Relaxed structures: Imma BaAg2(112) on Im-3m Mo(110)

1 cell of BaAg2(112) on 8 of Mo(110), with [11-1] along [001]; the film is strained by +0.5% and +0.1% in the plane and −0.2% along its normal. The learned potential PET-MAD placed the film on the substrate, for up to three pairs of terminations. DFT then relaxed up to 6 Å on each side of the interface, with the rest of the substrate held and the rest of the film rigid, and the same atoms of each slab alone.

The interface (16 Ag, 8 Ba and 48 Mo atoms), relaxed in r2SCAN+rVV10:
72
Lattice="-3.6359 -5.142 0 5.4539 -7.713 0 0 0 38.4" pbc="T T F"
Mo 2.726 -11.567 7.652
Mo -0.91 -8.996 7.652
Mo 1.817 -8.996 7.652
Mo 4.544 -8.996 7.652
Mo -1.819 -6.425 7.652
Mo 0.908 -6.425 7.652
Mo 3.635 -6.425 7.652
Mo -0.001 -3.854 7.652
Mo 0.909 -10.284 9.772
Mo 0 -7.713 9.772
Mo 2.727 -7.713 9.772
Mo -0.909 -5.142 9.772
Mo 1.818 -5.142 9.772
Mo -1.818 -2.571 9.772
Mo 0.909 -2.571 9.772
Mo 0 0 9.772
Mo 1.818 -8.998 11.998
Mo -1.818 -6.428 11.998
Mo 0.909 -6.428 11.998
Mo 3.636 -6.428 11.998
Mo -2.727 -3.856 11.998
Mo 0 -3.857 11.998
Mo 2.727 -3.857 11.998
Mo -0.909 -1.285 11.998
Mo 0.911 -10.291 14.218
Mo 3.635 -10.28 14.213
Mo -0.004 -7.715 14.212
Mo 2.719 -7.711 14.219
Mo 5.451 -7.713 14.215
Mo -0.914 -5.142 14.219
Mo 1.816 -5.142 14.214
Mo 0.906 -2.572 14.219
Mo 1.81 -9.004 16.427
Mo 4.537 -8.996 16.416
Mo -1.824 -6.435 16.438
Mo 3.626 -6.426 16.425
Mo -0.008 -3.862 16.424
Mo 2.734 -3.867 16.42
Mo 0.879 -6.416 16.457
Mo -2.723 -3.866 16.47
Mo 2.676 -7.687 18.545
Mo 0.883 -2.608 18.543
Mo 1.815 -12.841 18.577
Mo 0.93 -10.316 18.628
Mo 3.622 -10.296 18.588
Mo -0.002 -7.735 18.593
Mo 1.831 -5.116 18.579
Mo -0.904 -5.13 18.689
Ag -1.996 -6.515 20.843
Ag 0.868 -6.367 20.931
Ag 2.6 -11.516 21.073
Ag -0.01 -3.671 21.083
Ba 3.75 -8.461 21.464
Ba -0.272 -9.384 21.794
Ag 1.915 -6.787 23.569
Ba -1.228 -5.815 23.8
Ag 1.282 -11.529 23.905
Ag 1.447 -3.98 24.658
Ba 3.944 -9.716 24.886
Ag 0.64 -8.84 25.068
Ag -3.107 -4.668 26.478
Ba 2.712 -6.339 26.768
Ag -0.306 -4.301 26.965
Ag 1.78 -9.58 27.622
Ba -1.263 -7.553 27.691
Ag -0.916 -1.461 28.07
Ag 0.86 -5.113 29.501
Ba -2.425 -4.248 29.741
Ag -0.002 -9.84 29.82
Ag 0.302 -2.394 30.407
Ba 2.661 -7.872 30.651
Ag -0.623 -7.168 30.805

The strained slab of Imma BaAg2(112) alone (16 Ag and 8 Ba atoms), relaxed in r2SCAN+rVV10:
24
Lattice="-3.6359 -5.142 0 5.4539 -7.713 0 0 0 23.04" pbc="T T F"
Ag -1.913 -6.286 6.496
Ba 3.917 -8.196 6.608
Ag 0.791 -5.947 6.907
Ag -2.542 -3.627 7.478
Ba -0.115 -9.235 7.559
Ag 0.247 -3.215 7.805
Ag 2.014 -6.902 9.218
Ba -1.271 -5.929 9.613
Ag 1.131 -11.613 9.685
Ag 1.403 -4.03 10.333
Ba 3.841 -9.716 10.531
Ag 0.572 -8.829 10.813
Ag -3.164 -4.691 12.198
Ba 2.654 -6.362 12.488
Ag -0.363 -4.324 12.685
Ag 1.722 -9.603 13.342
Ba -1.32 -7.576 13.411
Ag -0.973 -1.484 13.79
Ag 0.802 -5.136 15.221
Ag -0.059 -9.863 15.54
Ba -2.483 -4.271 15.461
Ag 0.244 -2.417 16.127
Ba 2.603 -7.895 16.371
Ag -0.68 -7.191 16.525

The interface (16 Ag, 8 Ba and 48 Mo atoms), relaxed in r2SCAN+rVV10:
72
Lattice="-3.6359 -5.142 0 5.4539 -7.713 0 0 0 38.4" pbc="T T F"
Mo 2.726 -11.567 7.35
Mo -0.91 -8.996 7.35
Mo 1.817 -8.996 7.35
Mo 4.544 -8.996 7.35
Mo -1.819 -6.425 7.35
Mo 0.908 -6.425 7.35
Mo 3.635 -6.425 7.35
Mo -0.001 -3.854 7.35
Mo 0.909 -10.284 9.47
Mo 0 -7.713 9.47
Mo 2.727 -7.713 9.47
Mo -0.909 -5.142 9.47
Mo 1.818 -5.142 9.47
Mo -1.818 -2.571 9.47
Mo 0.909 -2.571 9.47
Mo 0 0 9.47
Mo 1.818 -8.998 11.696
Mo -1.818 -6.428 11.696
Mo 0.909 -6.428 11.696
Mo 3.636 -6.428 11.696
Mo -2.727 -3.856 11.696
Mo 0 -3.857 11.696
Mo 2.727 -3.857 11.696
Mo -0.909 -1.285 11.696
Mo 0.909 -10.285 13.919
Mo -0.003 -7.714 13.916
Mo 2.725 -7.712 13.919
Mo -0.905 -5.147 13.923
Mo 1.817 -5.14 13.914
Mo -1.817 -2.575 13.914
Mo 0.906 -2.569 13.918
Mo 0.002 -0.003 13.916
Mo 1.822 -9.006 16.123
Mo -1.821 -6.424 16.134
Mo 3.636 -6.431 16.12
Mo -2.712 -3.868 16.122
Mo -0.006 -3.859 16.132
Mo 2.715 -3.849 16.113
Mo 4.533 -8.993 16.156
Mo 0.914 -6.434 16.17
Mo 0.902 -10.287 18.206
Mo -0.009 -7.717 18.271
Mo 2.741 -7.721 18.35
Mo -0.885 -5.157 18.346
Mo -3.613 -5.116 18.291
Mo 1.806 -5.148 18.288
Mo -1.812 -2.608 18.311
Mo 0.875 -2.542 18.277
Ag 1.738 -9.121 20.557
Ag 3.715 -6.317 20.583
Ag -0.808 -1.308 20.628
Ag 0.76 -6.405 20.706
Ba 2.055 -3.501 21.29
Ba -2.12 -4.185 21.735
Ba 2.673 -7.774 23.334
Ag 0.133 -1.777 23.26
Ag -0.444 -6.541 23.517
Ag 1.139 -10.461 24.863
Ba 1.51 -4.276 25.276
Ag -1.555 -2.36 25.421
Ag 0.522 -7.531 26.075
Ba -2.503 -5.515 26.203
Ag 3.309 -7.152 26.527
Ag -0.385 -3.045 27.885
Ba 1.775 -9.911 28.218
Ag -1.25 -7.802 28.356
Ag 4.503 -7.976 28.951
Ba 1.466 -5.939 29.175
Ag -1.8 -4.971 29.413
Ag -0.059 -8.618 30.758
Ag 2.692 -8.458 31.052
Ba 0.279 -2.406 31.084

The strained slab of Imma BaAg2(112) alone (16 Ag and 8 Ba atoms), relaxed in r2SCAN+rVV10:
24
Lattice="-3.6359 -5.142 0 5.4539 -7.713 0 0 0 24" pbc="T T F"
Ba -1.318 -7.485 6.631
Ag 1.729 -9.092 6.688
Ag 4.482 -8.909 6.966
Ag 0.762 -4.861 8.33
Ba -2.497 -3.876 8.536
Ag -0.084 -9.561 8.792
Ag 0.21 -2.035 9.356
Ba 2.62 -7.607 9.487
Ag -0.66 -6.801 9.844
Ag 1.115 -10.376 11.208
Ba 1.462 -4.311 11.538
Ag -1.56 -2.278 11.646
Ag 0.507 -7.543 12.349
Ba -2.518 -5.528 12.476
Ag 3.294 -7.165 12.801
Ag -0.4 -3.057 14.159
Ba 1.76 -9.924 14.491
Ag -1.265 -7.815 14.63
Ag 4.488 -7.989 15.224
Ba 1.451 -5.952 15.449
Ag -1.815 -4.984 15.686
Ag -0.074 -8.631 17.032
Ag 2.677 -8.471 17.326
Ba 0.264 -2.419 17.358

The interface (16 Ag, 8 Ba and 48 Mo atoms), relaxed in r2SCAN+rVV10:
72
Lattice="-3.6359 -5.142 0 5.4539 -7.713 0 0 0 38.4" pbc="T T F"
Mo 2.726 -11.567 7.086
Mo -0.91 -8.996 7.086
Mo 1.817 -8.996 7.086
Mo 4.544 -8.996 7.086
Mo -1.819 -6.425 7.086
Mo 0.908 -6.425 7.086
Mo 3.635 -6.425 7.086
Mo -0.001 -3.854 7.086
Mo 0.909 -10.284 9.206
Mo 0 -7.713 9.206
Mo 2.727 -7.713 9.206
Mo -0.909 -5.142 9.206
Mo 1.818 -5.142 9.206
Mo -1.818 -2.571 9.206
Mo 0.909 -2.571 9.206
Mo 0 0 9.206
Mo 1.818 -8.998 11.432
Mo -1.818 -6.428 11.432
Mo 0.909 -6.428 11.432
Mo 3.636 -6.428 11.432
Mo -2.727 -3.856 11.432
Mo 0 -3.857 11.432
Mo 2.727 -3.857 11.432
Mo -0.909 -1.285 11.432
Mo 0.908 -10.285 13.647
Mo 2.725 -7.712 13.646
Mo -0.907 -5.144 13.644
Mo 0.907 -2.576 13.649
Mo 3.633 -10.282 13.651
Mo -0.001 -7.714 13.657
Mo -3.63 -5.146 13.653
Mo 1.816 -5.144 13.653
Mo 4.537 -8.993 15.848
Mo 3.628 -6.433 15.846
Mo 1.791 -8.99 15.888
Mo -1.795 -6.451 15.896
Mo 0.909 -6.432 15.883
Mo -2.729 -3.859 15.853
Mo 0.001 -3.866 15.855
Mo 2.727 -3.864 15.867
Mo 0.895 -10.311 17.998
Mo 3.606 -10.259 17.989
Mo 2.712 -7.667 18.012
Mo -0.906 -5.181 18.002
Mo 0.908 -2.573 17.987
Mo 0.018 -0.03 17.99
Mo 1.852 -5.115 18.058
Mo -0.014 -7.756 18.169
Ag 1.965 -9.163 20.272
Ag -1.788 -6.582 20.447
Ag 1.121 -6.466 20.536
Ba -0.598 -3.608 20.794
Ba 4.462 -7.135 21.071
Ba -0.447 -8.857 22.575
Ag 2.831 -9.754 22.837
Ag 0.392 -1.62 23.162
Ag 2.228 -6.978 23.643
Ba -0.621 -5.021 24.075
Ag 1.482 -11.803 24.275
Ag 1.427 -2.534 25.635
Ba 3.606 -9.351 25.936
Ag 0.582 -7.313 26.108
Ba 3.26 -5.42 26.824
Ag -2.784 -4.876 26.784
Ag -0.033 -4.465 27.243
Ag 1.76 -8.141 28.646
Ag 4.521 -7.679 28.969
Ba -1.538 -7.261 28.963
Ag 1.237 -5.439 29.524
Ag 0.306 -10.188 29.946
Ba -1.843 -3.177 29.948
Ag 0.174 -0.706 31.383

The strained slab of Imma BaAg2(112) alone (16 Ag and 8 Ba atoms), relaxed in r2SCAN+rVV10:
24
Lattice="-3.6359 -5.142 0 5.4539 -7.713 0 0 0 25.6" pbc="T T F"
Ba -0.347 -3.425 7.128
Ag 1.886 -8.979 7.352
Ba 4.533 -7.088 8.047
Ag -1.615 -6.362 8.065
Ag 1.17 -6.362 8.366
Ag 3.013 -9.955 9.7
Ba -0.33 -8.955 9.979
Ag 0.293 -1.779 10.2
Ag 2.397 -7.076 10.836
Ba -0.641 -5.019 11.053
Ag 1.552 -11.845 11.301
Ag 1.458 -2.592 12.684
Ba 3.637 -9.41 12.984
Ag 0.613 -7.372 13.157
Ag -2.753 -4.934 13.832
Ba 3.292 -5.479 13.872
Ag -0.002 -4.523 14.291
Ag 1.792 -8.2 15.695
Ag 4.552 -7.738 16.017
Ba -1.507 -7.32 16.011
Ag 1.269 -5.498 16.573
Ag 0.338 -10.247 16.994
Ba -1.812 -3.236 16.996
Ag 0.205 -0.765 18.431
